Relaxed structures from a DFT study of Zr on W's site beside an adatom of H in free-standing monolayer 2H-WSe2

They can include metastable forms and reference structures, such as a clean host or a free molecule. Learned potentials proposed many of the starting structures, and made any amorphous part.

A slab (HSe72W35Zr, charge +1), relaxed in r2SCAN+rVV10:
109
Lattice="19.7951 0 0 -9.8975 17.143 0 0 0 19" pbc="T T F"
Se 3.313 1.911 7.195
Se 6.608 1.903 7.194
Se 9.894 1.906 7.194
Se 13.194 1.907 7.208
Se 16.494 1.904 7.223
Se -0.008 2.015 7.156
Se -1.661 4.801 7.192
Se 1.661 4.786 7.204
Se 4.953 4.768 7.194
Se 8.252 4.764 7.191
Se 11.545 4.76 7.198
Se 14.838 4.767 7.2
Se -3.301 7.626 7.196
Se -0.001 7.632 7.191
Se 3.302 7.631 7.186
Se 6.6 7.614 7.194
Se 9.895 7.617 7.197
Se 13.198 7.619 7.195
Se -4.943 10.47 7.196
Se -1.644 10.479 7.19
Se 1.647 10.474 7.191
Se 4.941 10.467 7.195
Se 8.249 10.472 7.208
Se 11.548 10.465 7.2
Se -6.571 13.304 7.197
Se -3.287 13.324 7.191
Se -0.002 13.331 7.192
Se 3.293 13.329 7.205
Se 6.567 13.299 7.186
Se 9.898 13.328 7.222
Se -8.156 16.127 7.154
Se 8.167 16.144 7.239
Se -4.922 16.187 7.205
Se -1.637 16.186 7.187
Se 1.639 16.188 7.197
Se 4.901 16.178 7.183
Zr 0.091 0.048 8.877
W 3.33 0.014 8.867
W 9.895 0.001 8.862
W -1.659 2.925 8.875
W 1.68 2.877 8.866
W 4.959 2.86 8.861
W 8.248 2.863 8.86
W 11.538 2.854 8.865
W 14.845 2.868 8.873
W -0.007 5.74 8.864
W 3.311 5.744 8.86
W 6.604 5.711 8.86
W 9.897 5.714 8.862
W 13.191 5.72 8.865
W 16.486 5.726 8.866
W -4.947 8.572 8.863
W -1.649 8.583 8.861
W 1.652 8.573 8.86
W 4.949 8.567 8.861
W 8.242 8.564 8.865
W 11.549 8.562 8.865
W -3.289 11.422 8.862
W 0.003 11.429 8.86
W 3.291 11.417 8.864
W 6.58 11.412 8.871
W 9.908 11.42 8.873
W 13.204 11.411 8.867
W -8.201 14.244 8.877
W 8.185 14.176 8.883
W -4.926 14.266 8.864
W -1.646 14.285 8.861
W 1.636 14.282 8.864
W 4.945 14.284 8.871
W -3.267 17.138 8.861
W 3.279 17.135 8.872
W 6.469 17.136 8.882
Se 3.319 1.915 10.534
Se 6.609 1.904 10.527
Se 9.89 1.906 10.53
Se 13.185 1.911 10.532
Se 16.49 1.921 10.533
Se -1.659 4.813 10.544
Se 1.666 4.793 10.522
Se 4.953 4.769 10.526
Se 8.251 4.763 10.53
Se 11.542 4.761 10.53
Se 14.836 4.775 10.536
Se -3.299 7.63 10.53
Se 0 7.635 10.532
Se 3.301 7.631 10.534
Se 6.597 7.611 10.53
Se 9.895 7.614 10.53
Se 13.199 7.62 10.533
Se -4.938 10.469 10.531
Se -1.643 10.479 10.532
Se 1.645 10.472 10.531
Se 4.933 10.459 10.534
Se 8.247 10.462 10.532
Se 11.555 10.458 10.536
Se -6.56 13.299 10.542
Se -3.283 13.323 10.533
Se -0.005 13.329 10.531
Se 3.284 13.323 10.527
Se 9.91 13.315 10.537
Se 8.162 16.139 10.473
Se -4.914 16.188 10.522
Se -1.638 16.185 10.534
Se 1.628 16.185 10.534
Se 0 2.034 10.587
Se 6.549 13.281 10.563
Se -8.136 16.126 10.59
Se 4.879 16.171 10.566
H 7.684 15.865 11.846

A slab (HSe72W35Zr, charge +1, net moment 2 μB), relaxed in HSE06:
109
Lattice="19.7233 0 0 -9.8616 17.0809 0 0 0 19" pbc="T T F"
Se 3.292 1.895 7.718
Se 6.578 1.9 7.696
Se 9.862 1.899 7.68
Se 13.146 1.897 7.681
Se 16.448 1.891 7.71
Se 0.005 2.001 7.674
Se 4.938 4.748 7.691
Se 8.221 4.743 7.684
Se 11.505 4.745 7.683
Se 14.792 4.747 7.681
Se -1.651 4.794 7.666
Se 1.657 4.776 7.687
Se -3.293 7.605 7.683
Se 0.002 7.606 7.685
Se 3.29 7.6 7.681
Se 6.575 7.591 7.683
Se 9.864 7.589 7.684
Se 13.148 7.59 7.68
Se -4.927 10.437 7.688
Se -1.646 10.444 7.682
Se 1.636 10.442 7.68
Se 4.924 10.431 7.681
Se 8.219 10.43 7.691
Se 11.505 10.434 7.696
Se -6.564 13.266 7.707
Se -3.293 13.288 7.701
Se -0.006 13.284 7.682
Se 3.276 13.276 7.685
Se 6.554 13.257 7.687
Se 9.867 13.282 7.718
Se -8.117 16.073 7.678
Se -4.909 16.132 7.707
Se -1.64 16.128 7.687
Se 1.629 16.129 7.683
Se 4.884 16.113 7.666
Se 8.131 16.076 7.675
W 9.857 0.004 9.348
W 8.228 2.848 9.35
W 11.505 2.844 9.344
W 14.786 2.85 9.345
W -3.29 5.709 9.345
W -0.003 5.711 9.35
W 6.582 5.698 9.348
W 9.862 5.693 9.345
W 13.151 5.695 9.344
W 4.93 8.541 9.347
W 8.218 8.532 9.348
W 14.786 8.542 9.348
W -1.645 8.551 9.347
W 1.648 8.552 9.346
W -0.004 11.389 9.348
W 3.279 11.377 9.346
W 1.634 14.23 9.347
W 4.914 14.227 9.35
W 3.272 17.076 9.346
W 3.343 0.005 9.39
W 6.6 0.001 9.362
W -1.651 2.944 9.351
W 1.676 2.904 9.366
W 4.939 2.855 9.363
W 3.296 5.713 9.351
W 11.51 8.531 9.35
W -6.563 11.365 9.362
W -3.283 11.382 9.355
W 6.562 11.369 9.351
W 9.858 11.376 9.363
W -4.928 14.233 9.372
W -1.637 14.232 9.355
W 8.185 14.177 9.367
W 11.529 14.183 9.39
W 6.486 17.038 9.351
Zr -9.825 17.06 9.364
Se 3.304 1.923 11.034
Se 6.592 1.908 11.019
Se 9.868 1.9 11.013
Se 13.145 1.898 11.008
Se 16.441 1.895 10.988
Se 0 2.037 11.05
Se 8.225 4.746 11.011
Se 11.506 4.744 11.005
Se 14.79 4.748 11.008
Se -1.656 4.802 11.031
Se 1.657 4.794 11.024
Se 4.942 4.761 11.016
Se -3.292 7.603 11.009
Se 0.002 7.609 11.009
Se 3.29 7.605 11.014
Se 6.574 7.591 11.012
Se 9.863 7.585 11.011
Se 13.15 7.585 11.014
Se -4.918 10.424 11.021
Se -1.64 10.439 11.016
Se 1.638 10.442 11.013
Se 4.92 10.429 11.014
Se 8.209 10.42 11.016
Se 11.505 10.418 11.02
Se -6.542 13.23 11.045
Se 6.539 13.249 11.024
Se -3.276 13.278 11.021
Se 0.001 13.282 11.016
Se 3.272 13.274 11.009
Se 9.848 13.258 11.034
Se -4.867 16.132 11.044
Se -1.625 16.128 11.021
Se 1.631 16.13 11.009
Se 4.875 16.114 11.031
Se 8.097 16.062 11.049
Se -7.997 16.005 11.175
H -9.363 16.799 11.334

A slab (HSe72W35Zr, charge +1), relaxed in HSE06:
109
Lattice="19.7233 0 0 -9.8616 17.0809 0 0 0 19" pbc="T T F"
Se -1.649 4.808 7.647
Se 4.873 16.104 7.647
Se 3.298 1.902 7.707
Se 6.583 1.899 7.684
Se 9.859 1.898 7.671
Se 13.15 1.899 7.674
Se 16.467 1.88 7.716
Se 0 2.001 7.686
Se 4.937 4.746 7.686
Se 8.221 4.746 7.673
Se 11.507 4.743 7.675
Se 14.792 4.743 7.674
Se 1.661 4.772 7.688
Se -3.291 7.604 7.678
Se 0.003 7.606 7.678
Se 3.292 7.604 7.67
Se 6.578 7.589 7.675
Se 9.862 7.588 7.673
Se 13.147 7.594 7.671
Se -4.928 10.438 7.677
Se -1.647 10.448 7.671
Se 1.639 10.441 7.673
Se 4.922 10.428 7.67
Se 8.22 10.432 7.686
Se 11.508 10.43 7.684
Se -6.573 13.271 7.708
Se -3.291 13.287 7.687
Se -0.01 13.283 7.671
Se 3.276 13.275 7.678
Se 6.559 13.256 7.689
Se 9.864 13.273 7.707
Se -8.125 16.078 7.663
Se -4.918 16.137 7.707
Se -1.642 16.13 7.676
Se 1.631 16.129 7.678
Se 8.129 16.08 7.686
W 9.857 0.004 9.338
W 11.503 2.84 9.335
W 14.794 2.845 9.338
W 8.227 2.853 9.341
W -1.639 2.983 9.347
W -3.288 5.699 9.337
W -0.009 5.709 9.343
W 3.298 5.725 9.344
W 6.583 5.696 9.34
W 9.864 5.692 9.336
W 13.154 5.699 9.335
W 1.65 8.549 9.338
W 4.931 8.54 9.339
W 8.22 8.532 9.34
W 11.504 8.529 9.341
W 14.787 8.543 9.338
W -1.644 8.558 9.337
W -3.286 11.385 9.344
W -0.004 11.389 9.338
W 3.283 11.377 9.338
W 6.553 11.361 9.344
W -1.641 14.234 9.344
W 1.628 14.225 9.337
W 4.912 14.234 9.343
W 6.459 17.008 9.347
W 3.282 17.079 9.337
W 3.321 0.02 9.383
W 6.602 0.005 9.352
W 4.948 2.849 9.356
W 1.686 2.891 9.364
W 9.868 11.371 9.356
W 13.158 11.361 9.352
W -4.92 14.228 9.361
W 8.202 14.176 9.364
W 11.503 14.196 9.383
Zr -9.803 17.047 9.376
Se 3.314 1.93 11.034
Se 6.599 1.906 11.014
Se 9.865 1.899 11.004
Se 13.146 1.9 10.999
Se 16.457 1.886 10.971
Se -0.007 2.045 11.042
Se 8.226 4.749 11.004
Se 11.508 4.743 10.995
Se 14.789 4.745 10.999
Se -1.656 4.82 11.038
Se 1.661 4.794 11.012
Se 4.942 4.76 11.006
Se -3.291 7.604 10.996
Se 0.002 7.612 11
Se 3.291 7.61 11.01
Se 6.577 7.59 11.003
Se 9.862 7.582 11.004
Se 13.149 7.588 11.004
Se -4.919 10.425 11.012
Se -1.641 10.444 11.007
Se 1.639 10.441 11.002
Se 4.916 10.425 11.01
Se 8.21 10.42 11.006
Se 11.511 10.413 11.014
Se -6.549 13.234 11.026
Se 6.54 13.245 11.012
Se 9.847 13.246 11.035
Se -3.274 13.278 11.014
Se -0.004 13.28 11.007
Se 3.27 13.273 11
Se -4.873 16.135 11.026
Se -1.626 16.129 11.012
Se 1.631 16.129 10.996
Se 4.86 16.105 11.037
Se 8.087 16.064 11.042
Se -7.997 16.005 11.175
H -9.36 16.801 11.353

A slab (HSe72W35Zr, net moment 1 μB), relaxed in HSE06:
109
Lattice="19.7233 0 0 -9.8616 17.0809 0 0 0 19" pbc="T T F"
Se 3.295 1.898 7.711
Se 6.58 1.899 7.689
Se 9.861 1.898 7.678
Se 13.148 1.898 7.678
Se 16.454 1.888 7.713
Se 0.003 1.999 7.672
Se 4.936 4.746 7.689
Se 8.221 4.745 7.679
Se 11.507 4.744 7.68
Se 14.792 4.745 7.679
Se -1.65 4.796 7.663
Se 1.658 4.771 7.69
Se -3.29 7.604 7.68
Se 0.002 7.604 7.682
Se 3.29 7.601 7.676
Se 6.576 7.59 7.681
Se 9.862 7.589 7.68
Se 13.148 7.592 7.679
Se -4.928 10.437 7.683
Se -1.646 10.445 7.679
Se 1.639 10.441 7.678
Se 4.924 10.43 7.676
Se 8.219 10.433 7.689
Se 11.507 10.433 7.69
Se -6.571 13.27 7.708
Se -3.292 13.288 7.693
Se -0.007 13.284 7.678
Se 3.277 13.276 7.681
Se 6.559 13.259 7.69
Se 9.865 13.278 7.711
Se -8.122 16.077 7.668
Se -4.916 16.136 7.707
Se -1.641 16.129 7.682
Se 1.631 16.128 7.68
Se 4.883 16.112 7.663
Se 8.132 16.079 7.672
W 9.859 0.001 9.342
W 11.505 2.843 9.34
W 14.788 2.849 9.343
W -1.644 2.95 9.35
W 8.225 2.851 9.345
W -3.291 5.707 9.342
W -0.005 5.712 9.347
W 3.296 5.72 9.348
W 6.581 5.696 9.344
W 9.863 5.693 9.341
W 13.151 5.695 9.34
W -4.933 8.542 9.343
W 1.648 8.549 9.342
W 4.929 8.541 9.342
W 8.219 8.533 9.344
W 11.505 8.532 9.345
W -1.644 8.552 9.342
W -3.285 11.384 9.348
W -0.003 11.389 9.342
W 3.282 11.38 9.342
W 6.556 11.366 9.347
W -1.64 14.233 9.348
W 1.633 14.228 9.342
W 4.912 14.229 9.346
W 6.485 17.029 9.349
W 3.274 17.077 9.342
W 3.328 0.013 9.383
W 6.6 0.002 9.355
W 1.68 2.891 9.364
W 4.943 2.85 9.358
W 9.864 11.374 9.359
W 13.159 11.364 9.356
W -4.923 14.23 9.365
W 8.199 14.181 9.363
W 11.513 14.193 9.383
Zr -9.823 17.059 9.362
Se 3.308 1.925 11.031
Se 6.594 1.905 11.015
Se 9.866 1.899 11.005
Se 13.146 1.899 11.003
Se 16.445 1.892 10.981
Se -0.002 2.036 11.049
Se 8.224 4.748 11.006
Se 11.507 4.743 11
Se 14.79 4.747 11.004
Se -1.655 4.804 11.029
Se 1.658 4.789 11.015
Se 4.941 4.759 11.009
Se -3.29 7.603 11.003
Se 0.002 7.609 11.005
Se 3.29 7.607 11.011
Se 6.576 7.591 11.005
Se 9.862 7.584 11.006
Se 13.149 7.587 11.006
Se -4.919 10.425 11.014
Se -1.641 10.441 11.009
Se 1.639 10.441 11.005
Se 4.919 10.428 11.011
Se 8.21 10.423 11.009
Se 11.508 10.418 11.015
Se -6.549 13.236 11.03
Se -3.276 13.278 11.016
Se -0.001 13.281 11.008
Se 3.272 13.275 11.005
Se 6.544 13.25 11.014
Se 9.848 13.253 11.032
Se -4.874 16.134 11.03
Se -1.626 16.128 11.014
Se 1.632 16.128 11.003
Se 4.873 16.112 11.028
Se 8.098 16.065 11.048
Se -8.003 16.009 11.171
H -9.367 16.804 11.337

A slab (HSe72W35Zr, charge +2, net moment 1 μB), relaxed in HSE06:
109
Lattice="19.7233 0 0 -9.8616 17.0809 0 0 0 19" pbc="T T F"
Se -1.649 4.808 7.643
Se 4.873 16.105 7.644
Se 3.296 1.897 7.709
Se 6.581 1.9 7.686
Se 9.861 1.898 7.668
Se 13.15 1.897 7.673
Se 16.465 1.881 7.715
Se 0.001 2.001 7.689
Se 4.939 4.746 7.685
Se 8.222 4.743 7.674
Se 11.506 4.744 7.676
Se 14.793 4.744 7.673
Se 1.659 4.775 7.683
Se -3.293 7.604 7.678
Se 0.004 7.606 7.68
Se 3.292 7.601 7.671
Se 6.577 7.59 7.673
Se 9.864 7.588 7.674
Se 13.148 7.591 7.668
Se -4.926 10.438 7.677
Se -1.646 10.446 7.67
Se 1.637 10.442 7.67
Se 4.925 10.429 7.671
Se 8.22 10.429 7.685
Se 11.506 10.431 7.686
Se -6.569 13.267 7.705
Se -3.293 13.288 7.689
Se -0.008 13.283 7.67
Se 3.276 13.273 7.679
Se 6.556 13.256 7.683
Se 9.867 13.277 7.708
Se -8.119 16.074 7.667
Se -4.912 16.135 7.704
Se -1.641 16.128 7.677
Se 1.63 16.13 7.678
Se 8.129 16.079 7.689
W 9.855 0.008 9.339
W 8.231 2.848 9.342
W 11.504 2.838 9.336
W 14.793 2.846 9.339
W -1.643 2.986 9.347
W -3.285 5.698 9.338
W -0.009 5.705 9.344
W 3.297 5.718 9.345
W 6.585 5.698 9.341
W 9.861 5.693 9.337
W 13.155 5.699 9.336
W 4.931 8.54 9.339
W 8.219 8.529 9.341
W 11.51 8.528 9.342
W 14.782 8.542 9.339
W -1.645 8.557 9.338
W 1.653 8.553 9.339
W -3.282 11.383 9.346
W -0.005 11.39 9.339
W 3.28 11.372 9.339
W 6.558 11.366 9.345
W -1.638 14.231 9.346
W 1.628 14.226 9.338
W 4.915 14.236 9.344
W 6.454 17.01 9.347
W 3.284 17.076 9.338
W 3.332 0.013 9.387
W 6.603 0.004 9.354
W 1.686 2.901 9.365
W 4.943 2.851 9.357
W 9.864 11.374 9.357
W 13.16 11.36 9.354
W -4.924 14.23 9.364
W 8.193 14.17 9.364
W 11.515 14.188 9.387
Zr -9.799 17.044 9.378
Se 3.311 1.926 11.036
Se 6.597 1.907 11.015
Se 9.867 1.899 11.009
Se 13.147 1.898 11.001
Se 16.455 1.887 10.973
Se -0.005 2.046 11.041
Se 8.226 4.746 11.006
Se 11.508 4.743 10.996
Se 14.791 4.745 11.001
Se -1.656 4.819 11.042
Se 1.659 4.797 11.019
Se 4.944 4.761 11.009
Se -3.292 7.603 10.997
Se 0.004 7.612 11
Se 3.292 7.607 11.01
Se 6.576 7.59 11.007
Se 9.864 7.583 11.006
Se 13.15 7.585 11.009
Se -4.917 10.424 11.014
Se -1.64 10.441 11.011
Se 1.637 10.442 11.007
Se 4.919 10.426 11.01
Se 8.21 10.418 11.009
Se 11.508 10.414 11.015
Se -6.544 13.228 11.034
Se 6.537 13.245 11.018
Se 9.848 13.25 11.036
Se -3.274 13.277 11.016
Se -0.001 13.28 11.011
Se 3.271 13.271 11
Se -4.866 16.134 11.034
Se -1.624 16.127 11.014
Se 1.631 16.13 10.997
Se 4.86 16.105 11.042
Se 8.087 16.062 11.041
Se -7.989 15.999 11.181
H -9.352 16.794 11.357

A slab (HSe72W35Zr, charge -1), relaxed in r2SCAN+rVV10:
109
Lattice="19.7951 0 0 -9.8975 17.143 0 0 0 19" pbc="T T F"
Se 3.3 1.904 7.734
Se 6.602 1.906 7.712
Se 9.9 1.904 7.703
Se 13.198 1.904 7.703
Se 16.503 1.901 7.718
Se 0.008 2.003 7.673
Se -1.655 4.788 7.705
Se 1.663 4.788 7.71
Se 4.953 4.762 7.711
Se 8.251 4.762 7.704
Se 11.55 4.762 7.701
Se 14.849 4.763 7.703
Se -3.298 7.629 7.7
Se 0.001 7.629 7.703
Se 3.302 7.628 7.702
Se 6.6 7.619 7.705
Se 9.9 7.618 7.704
Se 13.199 7.619 7.704
Se -4.942 10.473 7.704
Se -1.649 10.48 7.702
Se 1.647 10.478 7.701
Se 4.942 10.47 7.701
Se 8.251 10.474 7.71
Se 11.549 10.474 7.712
Se -6.587 13.316 7.72
Se -3.298 13.333 7.712
Se -0.002 13.331 7.701
Se 3.291 13.328 7.702
Se 6.582 13.31 7.71
Se 9.899 13.335 7.733
Se -8.154 16.138 7.692
Se 8.167 16.136 7.673
Se -4.926 16.19 7.719
Se -1.642 16.187 7.704
Se 1.642 16.186 7.699
Se 4.923 16.183 7.704
Zr 0.002 0 9.375
W 3.35 0 9.398
W 6.624 -0.002 9.378
W -1.66 2.899 9.375
W 1.67 2.902 9.385
W 4.958 2.861 9.382
W 8.255 2.859 9.37
W 11.549 2.857 9.366
W 14.846 2.858 9.369
W -3.303 5.734 9.368
W 0.002 5.734 9.372
W 3.309 5.736 9.374
W 6.604 5.716 9.37
W 9.901 5.713 9.367
W 13.198 5.714 9.366
W -4.944 8.572 9.369
W -1.649 8.579 9.368
W 1.651 8.579 9.368
W 4.948 8.573 9.369
W 8.25 8.567 9.37
W 11.55 8.567 9.37
W -6.584 11.409 9.378
W -3.294 11.425 9.372
W 0 11.429 9.368
W 3.293 11.424 9.368
W 6.584 11.41 9.372
W 9.9 11.421 9.381
W -8.225 14.245 9.397
W 8.22 14.247 9.383
W -4.936 14.281 9.384
W -1.643 14.284 9.372
W 1.643 14.282 9.367
W 4.932 14.275 9.371
W 0.003 17.14 9.368
W 3.28 17.138 9.367
W 6.556 17.132 9.375
Se 3.311 1.924 11.049
Se 6.613 1.909 11.04
Se 9.904 1.905 11.032
Se 13.195 1.904 11.031
Se 16.494 1.906 11.03
Se -1.66 4.797 11.038
Se 1.663 4.803 11.043
Se 4.957 4.773 11.038
Se 8.254 4.763 11.033
Se 11.55 4.761 11.031
Se 14.846 4.764 11.031
Se -3.298 7.628 11.036
Se 0.001 7.633 11.036
Se 3.301 7.633 11.038
Se 6.6 7.619 11.034
Se 9.9 7.615 11.034
Se 13.2 7.615 11.032
Se -4.936 10.464 11.041
Se -1.645 10.478 11.036
Se 1.647 10.479 11.035
Se 4.938 10.469 11.038
Se 8.243 10.466 11.037
Se 11.551 10.463 11.041
Se -3.285 13.326 11.041
Se 0.002 13.33 11.036
Se 3.287 13.327 11.035
Se 6.57 13.303 11.041
Se 9.886 13.315 11.049
Se -1.631 16.186 11.04
Se 1.643 16.186 11.035
Se 4.913 16.183 11.037
Se 0.001 2.037 11.088
Se -6.569 13.291 11.055
Se 8.136 16.126 11.086
Se -4.893 16.188 11.055
Se -8.056 16.083 11.167
H -9.444 16.922 11.327

A slab (HSe72W35Zr, charge -1), relaxed in r2SCAN+rVV10:
109
Lattice="19.7951 0 0 -9.8975 17.143 0 0 0 19" pbc="T T F"
Se 3.296 1.902 7.223
Se 6.601 1.903 7.209
Se 9.897 1.904 7.21
Se 13.193 1.904 7.219
Se 16.494 1.911 7.231
Se 0 2.012 7.167
Se -1.66 4.789 7.217
Se 1.658 4.793 7.207
Se 4.95 4.763 7.209
Se 8.248 4.761 7.209
Se 11.546 4.761 7.212
Se 14.842 4.763 7.218
Se -3.301 7.627 7.209
Se -0.001 7.629 7.208
Se 3.299 7.629 7.205
Se 6.598 7.618 7.21
Se 9.897 7.617 7.212
Se 13.196 7.618 7.214
Se -4.942 10.469 7.209
Se -1.648 10.476 7.207
Se 1.647 10.477 7.206
Se 4.941 10.468 7.208
Se 8.246 10.472 7.219
Se 11.547 10.471 7.218
Se -6.579 13.31 7.217
Se -3.29 13.326 7.208
Se 0 13.329 7.206
Se 3.29 13.327 7.212
Se 6.575 13.306 7.208
Se 9.903 13.327 7.231
Se -8.154 16.135 7.167
Se 8.171 16.145 7.228
Se -4.916 16.181 7.207
Se -1.641 16.184 7.205
Se 1.64 16.187 7.208
Se 4.914 16.183 7.208
Zr 0.067 0.038 8.883
W 16.408 0.005 8.889
W -1.667 2.9 8.888
W 1.663 2.908 8.879
W 4.953 2.858 8.874
W 8.248 2.856 8.873
W 11.541 2.857 8.878
W 14.841 2.86 8.886
W -3.307 5.736 8.88
W 0.003 5.735 8.877
W 3.306 5.735 8.873
W 6.598 5.714 8.873
W 9.896 5.712 8.876
W 13.192 5.715 8.879
W -4.946 8.572 8.877
W -1.65 8.578 8.875
W 1.649 8.579 8.873
W 4.945 8.57 8.874
W 8.246 8.565 8.878
W 11.546 8.566 8.879
W -6.583 11.41 8.88
W -3.293 11.423 8.875
W 0 11.428 8.873
W 3.292 11.421 8.875
W 6.579 11.41 8.882
W 9.898 11.421 8.886
W -8.219 14.248 8.889
W 8.209 14.206 8.889
W -4.928 14.276 8.877
W -1.643 14.281 8.873
W 1.64 14.282 8.875
W 4.933 14.276 8.879
W -6.547 17.128 8.879
W -3.277 17.137 8.873
W -0.002 17.14 8.874
W 3.274 17.134 8.882
Se 3.302 1.906 10.53
Se 6.601 1.904 10.537
Se 9.893 1.903 10.54
Se 13.184 1.905 10.545
Se 16.49 1.924 10.549
Se -1.658 4.799 10.547
Se 1.663 4.799 10.544
Se 4.95 4.764 10.537
Se 8.246 4.76 10.538
Se 11.543 4.762 10.542
Se 14.84 4.77 10.545
Se -3.299 7.631 10.546
Se 0.001 7.633 10.542
Se 3.299 7.628 10.542
Se 6.595 7.614 10.54
Se 9.896 7.614 10.542
Se 13.197 7.618 10.542
Se -4.938 10.469 10.546
Se -1.646 10.478 10.541
Se 1.645 10.476 10.541
Se 4.934 10.462 10.545
Se 8.243 10.464 10.545
Se 11.552 10.466 10.545
Se -6.569 13.307 10.547
Se -3.286 13.326 10.542
Se -0.002 13.328 10.541
Se 3.284 13.324 10.541
Se 9.912 13.317 10.549
Se 8.166 16.143 10.5
Se -4.909 16.183 10.545
Se -1.641 16.184 10.542
Se 1.631 16.184 10.545
Se 0.009 2.028 10.597
Se 6.56 13.292 10.557
Se -8.136 16.135 10.597
Se 4.895 16.177 10.557
H 7.609 15.821 11.833

A slab (HSe72W35Zr, charge -1), relaxed in HSE06:
109
Lattice="19.7233 0 0 -9.8616 17.0809 0 0 0 19" pbc="T T F"
Se 3.287 1.897 7.736
Se 6.577 1.898 7.713
Se 9.862 1.897 7.704
Se 13.148 1.897 7.704
Se 16.442 1.894 7.719
Se 0.006 1.996 7.673
Se 4.934 4.746 7.711
Se 8.22 4.745 7.705
Se 11.506 4.744 7.702
Se 14.793 4.746 7.704
Se -1.65 4.77 7.705
Se 1.655 4.77 7.711
Se -3.288 7.602 7.7
Se 0 7.601 7.704
Se 3.288 7.601 7.703
Se 6.575 7.592 7.706
Se 9.863 7.591 7.705
Se 13.15 7.592 7.704
Se -4.926 10.437 7.706
Se -1.645 10.443 7.704
Se 1.639 10.441 7.702
Se 4.923 10.434 7.703
Se 8.219 10.436 7.712
Se 11.506 10.437 7.714
Se -6.567 13.27 7.724
Se -3.29 13.287 7.716
Se -0.004 13.284 7.704
Se 3.279 13.28 7.704
Se 6.558 13.263 7.712
Se 9.862 13.286 7.736
Se -8.127 16.08 7.696
Se -4.913 16.132 7.723
Se -1.639 16.129 7.706
Se 1.635 16.127 7.701
Se 4.906 16.125 7.706
Se 8.136 16.078 7.674
Zr -0.001 0.001 9.372
W 3.336 0.004 9.398
W 6.597 -0.001 9.377
W 8.223 2.849 9.367
W 11.505 2.847 9.363
W 14.79 2.848 9.366
W -1.657 2.889 9.372
W 1.664 2.891 9.382
W 4.939 2.852 9.379
W -3.293 5.714 9.365
W 0 5.713 9.369
W 3.295 5.716 9.37
W 6.579 5.696 9.367
W 9.864 5.693 9.364
W 13.148 5.694 9.363
W -4.928 8.541 9.366
W -1.645 8.549 9.365
W 1.643 8.549 9.366
W 4.928 8.542 9.366
W 8.219 8.536 9.367
W 11.506 8.535 9.368
W -6.562 11.368 9.377
W -3.284 11.384 9.371
W -0.002 11.388 9.366
W 3.28 11.384 9.366
W 6.559 11.37 9.371
W 9.862 11.378 9.38
W -4.923 14.23 9.385
W -1.639 14.233 9.371
W 1.636 14.231 9.366
W 4.913 14.224 9.37
W 8.191 14.194 9.383
W 11.525 14.191 9.399
W 0.001 17.078 9.366
W 3.267 17.076 9.365
W 6.531 17.072 9.373
Se 3.299 1.921 11.044
Se 6.588 1.903 11.035
Se 9.866 1.898 11.026
Se 13.145 1.898 11.024
Se 16.432 1.9 11.023
Se 8.223 4.747 11.027
Se 11.507 4.744 11.024
Se 14.791 4.748 11.024
Se -1.655 4.779 11.031
Se 1.655 4.785 11.036
Se 4.938 4.757 11.032
Se -3.287 7.601 11.029
Se -0.001 7.605 11.029
Se 3.288 7.605 11.032
Se 6.574 7.592 11.027
Se 9.863 7.586 11.027
Se 13.151 7.587 11.026
Se -4.919 10.426 11.035
Se -1.64 10.44 11.03
Se 1.639 10.441 11.029
Se 4.919 10.431 11.032
Se 8.211 10.427 11.032
Se 11.508 10.424 11.036
Se -3.276 13.279 11.037
Se 0 13.282 11.03
Se 3.275 13.279 11.03
Se 6.545 13.256 11.037
Se 9.848 13.264 11.045
Se -1.627 16.129 11.035
Se 1.636 16.128 11.029
Se 4.895 16.125 11.032
Se -0.001 2.027 11.082
Se -6.547 13.241 11.052
Se -4.878 16.131 11.052
Se 8.106 16.069 11.082
Se -8.023 16.021 11.166
H -9.403 16.834 11.327
